Relaxed structures from a DFT study of Zr3Al2 (P42/mnm)

They can include metastable forms and reference structures, such as a clean host or a free molecule. Learned potentials proposed many of the starting structures, and made any amorphous part.

A crystal (Zr3Al2), relaxed in rev-vdW-DF2:
{"group": "P4_2/mnm", "cell": {"a": 7.635, "c": 6.949}, "sites": [["Al", "8j", 0.1211, 0.1211, 0.2137], ["Zr", "4d", 0, 0.5, 0.25], ["Zr", "4f", 0.1573, 0.8427, 0.5], ["Zr", "4g", 0.1991, 0.8009, 0]]}
